Relaxed structures: In0.6875Ga0.3125As/In0.25Al0.75As0.625Sb0.375 on InP(001)

Each layer is strained to the substrate's lattice, and an alloy is one quasirandom cell.

A superlattice of the two layers (Al17As39Ga6In25Sb9), relaxed in r2SCAN:
96
Lattice="8.3226 0 0 0 8.3226 0 0 0 36.0784" pbc="T T T"
In 0.068 4.175 0.714
In 4.082 4.177 0.665
Ga 4.102 8.314 0.727
In 0.028 8.309 0.773
As 6.109 0.005 2.154
As 6.223 4.153 2.152
As 2.091 4.17 2.32
As 2.191 8.312 2.265
In 6.191 6.227 3.715
In 2.121 2.075 3.842
In 6.19 2.093 3.755
In 2.123 6.247 3.858
As 8.294 2.073 5.31
As 8.272 6.249 5.278
As 4.181 2.187 5.44
As 4.21 6.139 5.409
Ga 4.188 4.182 6.882
In 8.287 4.178 6.865
In 4.192 8.309 6.856
In 8.279 8.305 6.858
As 2.181 4.256 8.298
As 6.132 4.158 8.399
As 2.079 8.227 8.358
As 6.231 0.004 8.461
In 2.119 2.089 9.78
Ga 6.192 2.081 9.787
Ga 2.123 6.238 9.766
Ga 6.204 6.24 9.773
As 8.214 2.1 11.144
As 8.32 6.218 11.053
As 4.171 6.318 11.197
As 4.26 1.996 11.29
In 8.293 8.296 12.643
In 4.21 4.182 12.734
In 8.275 4.186 12.679
Ga 4.198 8.296 12.685
As 2.171 8.319 14.077
As 2.058 4.158 14.183
As 6.159 8.292 14.176
As 6.27 4.179 14.326
In 2.086 2.052 15.691
In 2.082 6.265 15.688
In 6.251 2.029 15.801
In 6.251 6.285 15.85
As 4.117 2.137 17.311
As 4.102 6.181 17.319
As 0.061 2.021 17.355
As 0.072 6.297 17.366
Al 0.065 4.158 18.617
Al 4.091 4.16 18.681
Al 0.142 8.321 18.791
In 4.032 8.321 18.827
Sb 6.261 4.175 20.12
Sb 2.048 4.168 20.339
Sb 6.341 8.311 20.294
As 1.971 8.316 20.443
Al 2.04 1.998 21.858
Al 2.039 6.325 21.894
In 6.276 2.141 21.96
In 6.279 6.183 22.001
As 4.028 2.15 23.294
As 4.026 6.179 23.349
As 0.135 2.061 23.411
As 0.137 6.268 23.469
Al 0.143 4.138 24.731
Al 4.013 4.139 24.723
Al 0.044 0.034 24.831
In 4.141 0.03 24.834
As 2.07 4.114 26.22
Sb 6.251 4.13 26.165
As 1.983 0.042 26.32
As 6.357 0.061 26.271
Al 2.045 6.215 27.508
Al 6.303 6.342 27.614
Al 2.06 2.102 27.685
Al 6.289 2.015 27.784
As 4.129 2.116 29.033
Sb 4.131 6.188 29.054
As 0.065 2.067 29.169
Sb 0.063 6.244 29.205
Al 4.116 4.035 30.547
Al 0.047 4.036 30.647
Al 0.17 0.112 30.682
In 4.005 0.085 30.683
Sb 6.332 0.045 32.12
Sb 6.205 4.107 32.102
As 1.981 0.041 32.341
Sb 2.12 4.129 32.274
Al 2.078 1.984 33.83
In 6.222 6.248 33.831
Al 2.074 6.348 33.764
In 6.22 2.067 33.938
As 0.109 6.257 35.229
As 4.02 1.959 35.338
As 0.121 2.065 35.286
As 4.031 6.369 35.28
